Relaxed structures from a DFT study of the reaction O-H* + O-HfCl3* → (O)2HfCl2* + HCl (later ligand exchange; following O-H* + HfCl4 → O-HfCl3* + HCl; the grafted Hf is bonded to one O and two OH of the surface) on hydroxylated α-Al2O3(0001), with 15.3 bridging OH per nm²

They can include metastable forms and reference structures, such as a clean host or a free molecule. Learned potentials proposed many of the starting structures, and made any amorphous part.

A slab (Al49Cl2H19HfO84), relaxed in r2SCAN+rVV10 with the first 35 atoms held:
155
Lattice="12.5758 0 0 -6.2879 10.891 0 0 0 22.5" pbc="T T F"
Al 0.001 0 6
Al 8.085 1.556 6
Al 3.594 3.112 6
Al -0.897 4.668 6
Al 7.187 6.224 6
Al 2.696 7.78 6
Al -1.796 9.335 6
O 11.002 0.59 6.137
O 1.299 1.069 6.137
O 3.871 1.453 6.137
O 6.511 2.146 6.137
O 9.383 2.625 6.137
O -0.621 3.009 6.137
O 2.019 3.702 6.137
O 4.892 4.181 6.137
O 7.464 4.565 6.137
O -2.472 5.258 6.137
O 0.401 5.737 6.137
O 2.972 6.121 6.137
O 5.612 6.814 6.137
O -4.091 7.293 6.137
O -1.519 7.677 6.137
O 1.121 8.369 6.137
O 3.994 8.848 6.137
O 6.565 9.233 6.137
O -3.37 9.925 6.137
O -0.498 10.404 6.137
O 2.074 10.789 6.137
Al 5.391 1.038 7.002
Al 0.899 2.594 7.002
Al 8.984 4.149 7.002
Al 4.492 5.705 7.002
Al 0.001 7.261 7.002
Al -4.491 8.817 7.002
Al 3.594 10.373 7.002
Al 2.694 0.518 7.282
Al 10.778 2.072 7.282
Al 6.29 3.629 7.28
Al 1.796 5.186 7.275
Al -2.695 6.745 7.282
Al 5.393 8.3 7.279
Al 0.898 9.858 7.281
O 4.275 0.069 8.283
O 6.786 0.562 8.279
O 9.595 0.934 8.278
O -0.218 1.618 8.284
O 2.294 2.112 8.275
O 5.106 2.492 8.278
O 7.866 3.179 8.282
O 10.38 3.667 8.283
O 0.607 4.044 8.281
O 3.376 4.73 8.279
O 5.894 5.227 8.279
O 8.704 5.599 8.28
O -1.112 6.287 8.288
O 1.398 6.78 8.282
O 4.212 7.158 8.267
O 6.975 7.845 8.277
O -3.088 8.34 8.276
O -0.285 8.712 8.28
O 2.475 9.405 8.275
O 4.991 9.894 8.275
O -4.775 10.267 8.278
Al 3.598 3.1 9.147
Al 7.198 6.228 9.149
Al 2.703 7.795 9.139
Al 8.082 1.556 9.157
Al -0.909 4.659 9.154
Al -1.799 9.339 9.156
Al 6.288 10.878 9.162
Al 5.383 1.041 9.623
Al 0.877 2.566 9.605
Al 8.975 4.148 9.621
Al 4.522 5.71 9.591
Al -0.01 7.273 9.607
Al -4.488 8.824 9.617
Al 3.59 10.38 9.615
O 2.178 3.586 10.44
O 2.99 6.364 10.413
O 8.353 0.126 10.458
O 11.184 0.474 10.467
O 1.11 0.956 10.47
O 3.862 1.691 10.469
O 6.678 2.046 10.478
O 9.187 2.517 10.468
O -0.623 3.222 10.484
O 4.682 4.09 10.473
O 7.459 4.793 10.471
O -2.282 5.143 10.479
O 0.214 5.612 10.475
O 5.807 6.71 10.454
O 8.317 7.187 10.46
O -1.519 7.897 10.468
O 1.31 8.245 10.47
O 3.809 8.747 10.452
O 6.566 9.455 10.463
O -3.178 9.816 10.468
O -0.676 10.295 10.467
Al 1.843 5.214 11.16
Al 2.7 0.521 11.408
Al 10.76 2.047 11.403
Al 6.269 3.648 11.416
Al -2.688 6.744 11.405
Al 5.395 8.298 11.41
Al 0.917 9.856 11.391
Al 12.552 0.006 11.742
Al 8.042 1.588 11.733
Al 3.55 3.17 11.736
Al -0.931 4.629 11.746
Al 7.18 6.257 11.71
Al 2.728 7.805 11.725
Al -1.793 9.354 11.727
O 6.921 0.444 12.603
O 9.576 1.083 12.568
O -0.454 1.519 12.637
O 2.419 2.018 12.586
O 5.073 2.716 12.595
O 7.633 3.109 12.634
O 10.475 3.526 12.607
O 3.025 4.708 12.566
O 6.008 5.167 12.585
O 8.696 5.785 12.598
O -1.281 6.208 12.559
O 1.532 6.645 12.594
H 0.648 7.077 12.61
O 4.23 7.352 12.589
O 6.79 7.777 12.603
O -2.935 8.233 12.604
H 7.524 8.412 12.624
O -0.243 8.86 12.571
O 2.277 9.309 12.608
O 5.114 9.769 12.582
O -4.765 10.44 12.577
O -2.213 10.872 12.625
H 4.819 0.603 12.676
H 0.29 2.138 12.709
H 8.39 3.716 12.685
H 4.468 6.415 12.658
H 3.033 9.917 12.672
O 0.432 4.195 12.864
H -1.709 3.262 13.444
H 7.274 0.187 13.458
H 9.762 1.307 13.48
H 2.697 1.828 13.487
H 5.215 2.916 13.521
H 6.291 4.932 13.471
H 8.744 6.119 13.495
H -1.324 6.223 13.518
H -2.656 8.086 13.51
H -0.086 9.095 13.487
H 5.342 9.428 13.45
H -4.607 10.668 13.493
Hf 1.693 4.97 14.001
Cl 0.392 6.438 15.465
Cl 2.628 3.395 15.568

A slab (Al49Cl2H19HfO84), relaxed in r2SCAN+rVV10 with the first 35 atoms held:
155
Lattice="12.5758 0 0 -6.2879 10.891 0 0 0 22.5" pbc="T T F"
Al 0.001 0 6
Al 8.085 1.556 6
Al 3.594 3.112 6
Al -0.897 4.668 6
Al 7.187 6.224 6
Al 2.696 7.78 6
Al -1.796 9.335 6
O 11.002 0.59 6.137
O 1.299 1.069 6.137
O 3.871 1.453 6.137
O 6.511 2.146 6.137
O 9.383 2.625 6.137
O -0.621 3.009 6.137
O 2.019 3.702 6.137
O 4.892 4.181 6.137
O 7.464 4.565 6.137
O -2.472 5.258 6.137
O 0.401 5.737 6.137
O 2.972 6.121 6.137
O 5.612 6.814 6.137
O -4.091 7.293 6.137
O -1.519 7.677 6.137
O 1.121 8.369 6.137
O 3.994 8.848 6.137
O 6.565 9.233 6.137
O -3.37 9.925 6.137
O -0.498 10.404 6.137
O 2.074 10.789 6.137
Al 5.391 1.038 7.002
Al 0.899 2.594 7.002
Al 8.984 4.149 7.002
Al 4.492 5.705 7.002
Al 0.001 7.261 7.002
Al -4.491 8.817 7.002
Al 3.594 10.373 7.002
Al 2.696 0.516 7.279
Al 10.777 2.073 7.281
Al 6.292 3.629 7.281
Al 1.796 5.189 7.276
Al -2.695 6.744 7.281
Al 5.391 8.299 7.282
Al 0.899 9.857 7.283
O 4.275 0.069 8.277
O 6.79 0.563 8.278
O 9.599 0.935 8.28
O -0.215 1.619 8.282
O 2.297 2.113 8.273
O 5.11 2.491 8.277
O 7.87 3.178 8.284
O 10.382 3.668 8.277
O 0.614 4.046 8.28
O 3.375 4.732 8.283
O 5.891 5.225 8.279
O 8.702 5.599 8.28
O -1.115 6.289 8.275
O 1.401 6.785 8.282
O 4.205 7.153 8.281
O 6.972 7.843 8.278
O -3.092 8.339 8.274
O -0.285 8.713 8.28
O 2.477 9.404 8.282
O 4.991 9.893 8.277
O -4.776 10.268 8.276
Al 3.602 3.102 9.134
Al -0.909 4.667 9.14
Al 8.089 1.555 9.164
Al 7.193 6.223 9.151
Al 2.695 7.791 9.16
Al -1.801 9.34 9.158
Al 6.288 10.88 9.153
Al 5.398 1.033 9.616
Al 0.887 2.572 9.598
Al 8.981 4.147 9.621
Al 4.503 5.709 9.603
Al -0.01 7.288 9.607
Al -4.488 8.815 9.612
Al 3.588 10.378 9.621
O 2.204 3.575 10.447
O 0.208 5.645 10.448
O 8.359 0.129 10.466
O 11.191 0.481 10.47
O 1.121 0.96 10.465
O 3.868 1.677 10.457
O 6.693 2.042 10.473
O 9.203 2.525 10.478
O -0.612 3.233 10.464
O 4.693 4.079 10.474
O 7.461 4.79 10.471
O -2.28 5.142 10.474
O 2.968 6.343 10.465
O 5.801 6.705 10.456
O 8.303 7.184 10.467
O -1.532 7.888 10.458
O 1.309 8.251 10.482
O 3.812 8.737 10.461
O 6.568 9.455 10.46
O -3.183 9.808 10.462
O -0.684 10.297 10.457
Al 1.785 5.176 11.21
Al 2.705 0.502 11.386
Al 10.785 2.074 11.407
Al 6.292 3.63 11.407
Al -2.696 6.737 11.398
Al 5.399 8.3 11.39
Al 0.898 9.859 11.423
Al 12.562 0.018 11.726
Al 8.062 1.575 11.746
Al 3.579 3.105 11.7
Al -0.879 4.665 11.716
Al 7.159 6.243 11.717
Al -1.79 9.345 11.732
Al 2.688 7.82 11.76
O 4.243 7.313 12.548
O 6.908 0.456 12.588
O 9.612 1.116 12.575
O -0.407 1.54 12.628
O 2.449 2.016 12.619
O 5.096 2.685 12.582
O 7.653 3.103 12.634
O -1.996 3.562 12.629
O 0.681 4.297 12.606
O 3.15 4.686 12.591
O 6.007 5.127 12.59
H 3.93 5.284 12.624
O 8.687 5.779 12.603
O -1.277 6.221 12.571
O 6.773 7.767 12.619
O -2.937 8.224 12.608
H 7.522 8.386 12.64
O -0.263 8.945 12.607
O 2.303 9.357 12.607
O 5.143 9.781 12.596
H 3.047 9.979 12.629
O -4.759 10.438 12.565
O -2.219 10.878 12.607
H 4.843 0.573 12.656
H 0.358 2.135 12.67
H 8.394 3.729 12.686
H -0.064 8.005 12.71
O 1.621 6.752 12.758
H 2.857 1.711 13.435
H 7.131 0.108 13.455
H 9.768 1.322 13.497
H 5.252 2.897 13.502
H -1.623 3.284 13.47
H 6.299 4.891 13.473
H -1.475 6.087 13.504
H 8.729 6.128 13.494
H 4.412 7.471 13.477
H -2.603 8.085 13.497
H 5.472 9.511 13.456
H -4.591 10.667 13.479
Hf 1.54 5.336 14.003
Cl -0.327 5.619 15.513
Cl 3.316 4.986 15.615

A slab (Al49Cl2H19HfO84), relaxed in r2SCAN+rVV10 with the first 35 atoms held:
155
Lattice="12.5758 0 0 -6.2879 10.891 0 0 0 22.5" pbc="T T F"
Al 0.001 0 6
Al 8.085 1.556 6
Al 3.594 3.112 6
Al -0.897 4.668 6
Al 7.187 6.224 6
Al 2.696 7.78 6
Al -1.796 9.335 6
O 11.002 0.59 6.137
O 1.299 1.069 6.137
O 3.871 1.453 6.137
O 6.511 2.146 6.137
O 9.383 2.625 6.137
O -0.621 3.009 6.137
O 2.019 3.702 6.137
O 4.892 4.181 6.137
O 7.464 4.565 6.137
O -2.472 5.258 6.137
O 0.401 5.737 6.137
O 2.972 6.121 6.137
O 5.612 6.814 6.137
O -4.091 7.293 6.137
O -1.519 7.677 6.137
O 1.121 8.369 6.137
O 3.994 8.848 6.137
O 6.565 9.233 6.137
O -3.37 9.925 6.137
O -0.498 10.404 6.137
O 2.074 10.789 6.137
Al 5.391 1.038 7.002
Al 0.899 2.594 7.002
Al 8.984 4.149 7.002
Al 4.492 5.705 7.002
Al 0.001 7.261 7.002
Al -4.491 8.817 7.002
Al 3.594 10.373 7.002
Al 2.696 0.518 7.282
Al 10.777 2.073 7.281
Al 6.29 3.629 7.282
Al 1.796 5.185 7.275
Al -2.696 6.743 7.283
Al 5.394 8.299 7.278
Al 0.897 9.858 7.281
O 4.276 0.068 8.283
O 6.787 0.56 8.278
O 9.594 0.933 8.278
O -0.218 1.619 8.282
O 2.295 2.114 8.275
O 5.105 2.49 8.276
O 7.866 3.179 8.28
O 10.38 3.667 8.281
O 0.607 4.045 8.281
O 3.374 4.734 8.28
O 5.893 5.228 8.279
O 8.703 5.599 8.281
O -1.111 6.287 8.289
O 1.399 6.779 8.285
O 4.21 7.16 8.266
O 6.976 7.845 8.277
O -3.088 8.339 8.277
O -0.284 8.71 8.282
O 2.476 9.404 8.277
O 4.991 9.894 8.275
O -4.773 10.268 8.275
Al 3.599 3.103 9.147
Al 2.702 7.793 9.134
Al 8.079 1.558 9.157
Al -0.911 4.658 9.154
Al 7.198 6.227 9.159
Al -1.798 9.338 9.158
Al 6.291 10.88 9.152
Al 5.385 1.04 9.624
Al 0.878 2.57 9.603
Al 8.971 4.149 9.625
Al 4.523 5.707 9.592
Al -0.013 7.271 9.61
Al -4.484 8.817 9.615
Al 3.588 10.384 9.612
O 2.177 3.586 10.444
O 3 6.371 10.43
O 5.799 6.723 10.445
O 8.354 0.121 10.46
O 11.185 0.475 10.464
O 1.112 0.958 10.464
O 3.862 1.685 10.47
O 6.679 2.042 10.474
O 9.191 2.514 10.461
O -0.622 3.223 10.482
O 4.674 4.084 10.465
O 7.455 4.791 10.468
O -2.282 5.144 10.479
O 0.218 5.614 10.48
O 8.305 7.186 10.469
O -1.523 7.893 10.473
O 1.312 8.247 10.472
O 3.814 8.749 10.458
O 6.57 9.46 10.457
O -3.179 9.813 10.468
O -0.678 10.291 10.467
Al 1.849 5.211 11.174
Al 2.702 0.513 11.405
Al 10.759 2.052 11.4
Al 6.265 3.646 11.437
Al -2.703 6.74 11.413
Al 5.409 8.307 11.377
Al 0.911 9.86 11.397
Al 12.557 0.022 11.724
Al 8.045 1.589 11.729
Al 3.554 3.148 11.732
Al -0.931 4.634 11.743
Al 7.154 6.231 11.733
Al 2.713 7.809 11.713
Al -1.794 9.348 11.731
O 6.921 0.442 12.595
O 9.58 1.078 12.565
O -0.45 1.524 12.632
O 2.413 2.006 12.583
O 5.068 2.708 12.61
O 7.634 3.097 12.619
O 10.482 3.527 12.609
O 3.045 4.683 12.578
O 6.02 5.126 12.599
H 5.126 5.498 12.643
O 8.688 5.774 12.587
O -1.282 6.211 12.568
O 1.547 6.632 12.596
H 0.654 7.044 12.623
O 4.229 7.316 12.57
O 6.766 7.773 12.609
O -2.946 8.232 12.602
H 7.516 8.39 12.629
O -0.243 8.86 12.573
O 2.28 9.305 12.621
O 5.139 9.775 12.597
O -4.771 10.437 12.576
O -2.217 10.867 12.626
H 4.806 0.608 12.692
H 0.293 2.144 12.704
H 8.361 3.732 12.705
H 3.019 9.935 12.671
O 0.437 4.202 12.855
H -1.695 3.256 13.44
H 5.52 9.51 13.438
H 7.245 0.211 13.468
H 9.753 1.323 13.475
H 2.708 1.821 13.481
H 5.254 3.063 13.483
H 8.7 6.004 13.517
H -1.375 6.195 13.522
H 4.36 7.628 13.466
H -2.701 8.083 13.516
H -0.088 9.09 13.49
H -4.607 10.697 13.482
Hf 1.714 4.928 14.007
Cl 0.562 6.477 15.5
Cl 2.537 3.301 15.574

A slab (Al49Cl2H19HfO84), relaxed in r2SCAN+rVV10 with the first 35 atoms held:
155
Lattice="12.5758 0 0 -6.2879 10.891 0 0 0 22.5" pbc="T T F"
Al 0.001 0 6
Al 8.085 1.556 6
Al 3.594 3.112 6
Al -0.897 4.668 6
Al 7.187 6.224 6
Al 2.696 7.78 6
Al -1.796 9.335 6
O 11.002 0.59 6.137
O 1.299 1.069 6.137
O 3.871 1.453 6.137
O 6.511 2.146 6.137
O 9.383 2.625 6.137
O -0.621 3.009 6.137
O 2.019 3.702 6.137
O 4.892 4.181 6.137
O 7.464 4.565 6.137
O -2.472 5.258 6.137
O 0.401 5.737 6.137
O 2.972 6.121 6.137
O 5.612 6.814 6.137
O -4.091 7.293 6.137
O -1.519 7.677 6.137
O 1.121 8.369 6.137
O 3.994 8.848 6.137
O 6.565 9.233 6.137
O -3.37 9.925 6.137
O -0.498 10.404 6.137
O 2.074 10.788 6.137
Al 5.39 1.038 7.002
Al 0.899 2.594 7.002
Al 8.984 4.149 7.002
Al 4.492 5.705 7.002
Al 0.001 7.261 7.002
Al -4.49 8.817 7.002
Al 3.594 10.373 7.002
Al 2.698 0.518 7.279
Al 10.78 2.075 7.28
Al 6.288 3.631 7.281
Al 1.797 5.189 7.281
Al -2.695 6.744 7.279
Al 5.389 8.296 7.285
Al 0.9 9.853 7.282
O 4.279 0.063 8.275
O 6.794 0.559 8.277
O 9.605 0.935 8.285
O -0.217 1.618 8.284
O 2.294 2.111 8.276
O 5.107 2.488 8.276
O 7.868 3.179 8.279
O 10.381 3.672 8.277
O 0.61 4.042 8.275
O 3.377 4.732 8.276
O 5.889 5.224 8.28
O 8.695 5.601 8.28
O -1.119 6.291 8.273
O 1.399 6.781 8.28
O 4.207 7.156 8.281
O 6.97 7.846 8.282
O -3.092 8.335 8.276
O -0.285 8.71 8.276
O 2.484 9.403 8.281
O 4.995 9.901 8.288
O -4.771 10.267 8.279
Al 8.086 1.556 9.148
Al 3.591 3.112 9.139
Al -0.9 4.674 9.134
Al -1.795 9.333 9.15
Al -6.276 10.889 9.147
Al 7.181 6.223 9.153
Al 2.697 7.779 9.163
Al 5.395 1.032 9.61
Al 0.903 2.592 9.613
Al 8.969 4.159 9.607
Al 4.484 5.699 9.623
Al 0.001 7.269 9.613
Al -4.486 8.812 9.612
Al 3.599 10.371 9.618
O 3.867 1.66 10.445
O 8.378 0.131 10.468
O 11.193 0.49 10.513
O 1.105 0.953 10.475
O 6.697 2.033 10.467
O 9.193 2.526 10.454
O -0.629 3.211 10.461
O 2.198 3.6 10.452
O 4.701 4.064 10.471
O 7.459 4.787 10.474
O -2.299 5.148 10.468
O 0.191 5.628 10.452
O 2.974 6.333 10.474
O 5.795 6.699 10.465
O 8.298 7.186 10.472
O -1.518 7.888 10.472
O 1.313 8.271 10.451
O 3.815 8.744 10.471
O 6.563 9.45 10.463
O -3.173 9.803 10.456
O -0.668 10.292 10.456
Al 2.717 0.498 11.403
Al 10.754 2.093 11.353
Al 6.285 3.623 11.416
Al 1.773 5.212 11.404
Al -2.704 6.743 11.399
Al 5.383 8.288 11.402
Al 0.919 9.858 11.391
Al 8.066 1.576 11.717
Al 3.594 3.072 11.682
Al -0.916 4.672 11.688
Al 7.143 6.231 11.721
Al 2.676 7.789 11.747
Al -1.782 9.343 11.716
Al -6.262 10.877 11.71
O 6.957 0.448 12.609
O 9.628 1.146 12.612
O 2.446 1.957 12.573
O 5.114 2.639 12.558
O 7.674 3.095 12.625
O -2.029 3.537 12.582
O 0.577 4.296 12.602
O 6.022 5.102 12.614
O 8.676 5.794 12.623
O -1.304 6.194 12.607
O 1.579 6.656 12.592
O 4.221 7.325 12.566
O 6.765 7.763 12.624
O -2.927 8.224 12.613
H 7.514 8.384 12.63
O -0.242 8.884 12.573
O 2.286 9.329 12.619
O 5.168 9.798 12.633
O -4.735 10.388 12.556
O -2.21 10.848 12.61
H 4.789 0.61 12.699
O -0.27 1.528 12.732
H 8.409 3.728 12.659
O 3.048 4.504 12.659
H 0.668 6.959 12.713
H 3.047 9.927 12.673
H 3.723 5.12 12.977
H 7.331 0.175 13.45
H 5.548 9.462 13.449
H -4.447 10.586 13.448
H 11.754 1.286 13.489
H 9.615 1.563 13.479
H 5.181 2.813 13.499
H -1.757 3.357 13.493
H 6.376 4.826 13.462
H -1.597 5.967 13.492
H 8.666 6.218 13.484
H 4.338 7.504 13.498
H -2.549 8.041 13.474
H -0.099 9.176 13.473
Hf 1.278 2.946 13.736
Cl -0.631 2.66 15.355
Cl 2.766 3.322 15.592

A slab (Al49Cl2H19HfO84), relaxed in r2SCAN+rVV10 with the first 35 atoms held:
155
Lattice="12.5758 0 0 -6.2879 10.891 0 0 0 22.5" pbc="T T F"
Al 0.001 0 6
Al 8.085 1.556 6
Al 3.594 3.112 6
Al -0.897 4.668 6
Al 7.187 6.224 6
Al 2.696 7.78 6
Al -1.796 9.335 6
O 11.002 0.59 6.137
O 1.299 1.069 6.137
O 3.871 1.453 6.137
O 6.511 2.146 6.137
O 9.383 2.625 6.137
O -0.621 3.009 6.137
O 2.019 3.702 6.137
O 4.892 4.181 6.137
O 7.464 4.565 6.137
O -2.472 5.258 6.137
O 0.401 5.737 6.137
O 2.972 6.121 6.137
O 5.612 6.814 6.137
O -4.091 7.293 6.137
O -1.519 7.677 6.137
O 1.121 8.369 6.137
O 3.994 8.848 6.137
O 6.565 9.233 6.137
O -3.37 9.925 6.137
O -0.498 10.404 6.137
O 2.074 10.788 6.137
Al 5.39 1.038 7.002
Al 0.899 2.594 7.002
Al 8.984 4.149 7.002
Al 4.492 5.705 7.002
Al 0.001 7.261 7.002
Al -4.49 8.817 7.002
Al 3.594 10.373 7.002
Al 2.696 0.518 7.281
Al 10.779 2.074 7.279
Al 6.291 3.632 7.282
Al 1.797 5.189 7.279
Al -2.694 6.743 7.283
Al 5.39 8.297 7.282
Al 0.899 9.854 7.282
O 4.273 0.065 8.284
O 6.786 0.557 8.277
O 9.597 0.932 8.271
O -0.212 1.622 8.278
O 2.298 2.117 8.275
O 5.103 2.484 8.279
O 7.87 3.179 8.278
O 10.384 3.673 8.278
O 0.616 4.047 8.28
O 3.376 4.735 8.271
O 5.894 5.227 8.277
O 8.703 5.602 8.282
O -1.116 6.291 8.285
O 1.396 6.781 8.282
O 4.209 7.155 8.278
O 6.975 7.846 8.284
O -3.091 8.341 8.285
O -0.289 8.713 8.281
O 2.481 9.398 8.279
O 4.995 9.888 8.273
O -4.773 10.269 8.283
Al 8.087 1.554 9.147
Al 3.593 3.12 9.131
Al -0.9 4.668 9.15
Al 6.286 10.888 9.142
Al 7.191 6.224 9.157
Al 2.697 7.776 9.16
Al -1.798 9.337 9.157
Al 5.392 1.036 9.615
Al 0.907 2.594 9.604
Al 8.983 4.155 9.614
Al 4.499 5.706 9.611
Al -0.003 7.272 9.615
Al -4.489 8.816 9.621
Al 3.586 10.36 9.608
O 11.185 0.465 10.438
O 9.21 2.519 10.448
O 4.715 4.065 10.444
O 8.364 0.125 10.456
O 1.119 0.971 10.473
O 3.849 1.652 10.463
O 6.704 2.035 10.459
O -0.614 3.225 10.459
O 2.21 3.593 10.467
O 7.472 4.795 10.468
O -2.285 5.139 10.488
O 0.2 5.627 10.47
O 2.977 6.336 10.455
O 5.803 6.702 10.465
O 8.308 7.189 10.48
O -1.52 7.893 10.483
O 1.304 8.271 10.457
O 3.809 8.734 10.468
O 6.571 9.451 10.477
O -3.194 9.815 10.495
O -0.692 10.299 10.473
Al 2.676 0.526 11.421
Al 10.771 2.06 11.363
Al 6.314 3.632 11.416
Al 1.789 5.216 11.35
Al -2.693 6.733 11.404
Al 5.383 8.28 11.411
Al 0.909 9.872 11.395
Al 8.087 1.588 11.715
Al 3.665 3.068 11.664
Al -0.875 4.646 11.726
Al 7.156 6.232 11.731
Al 2.669 7.798 11.745
Al -1.795 9.351 11.726
Al 6.249 10.879 11.699
H 0.297 2.139 12.449
O 4.086 0.015 12.589
O 6.941 0.485 12.595
O 9.618 1.094 12.553
O -0.44 1.526 12.556
O 5.162 2.714 12.583
O 7.708 3.11 12.602
O -2.002 3.539 12.631
O 3.181 4.606 12.585
O 6.009 5.111 12.581
O 8.691 5.798 12.625
O -1.281 6.183 12.627
O 1.584 6.636 12.586
O 4.209 7.3 12.562
O 6.762 7.758 12.635
O -2.917 8.226 12.642
O -0.253 8.902 12.583
O 2.269 9.334 12.618
O 5.127 9.77 12.599
O -4.797 10.532 12.646
H 5.372 1.776 12.712
O 2.51 2.099 12.75
H 8.455 3.724 12.667
O 0.645 4.247 12.662
H 0.667 6.923 12.703
H 7.508 8.377 12.684
H 3.025 9.943 12.657
H 3.895 5.244 12.786
H -1.598 3.211 13.442
H 1.475 0.125 13.478
H 7.277 0.25 13.463
H 9.789 1.345 13.462
H 6.217 4.772 13.455
H -1.626 5.922 13.484
H 8.664 6.187 13.501
H 4.332 7.458 13.498
H -2.507 7.991 13.477
H -0.06 9.165 13.482
H 5.464 9.519 13.462
H -2.507 10.887 13.496
Hf 1.874 3.493 13.955
Cl 0.411 2.361 15.479
Cl 3.226 4.575 15.625
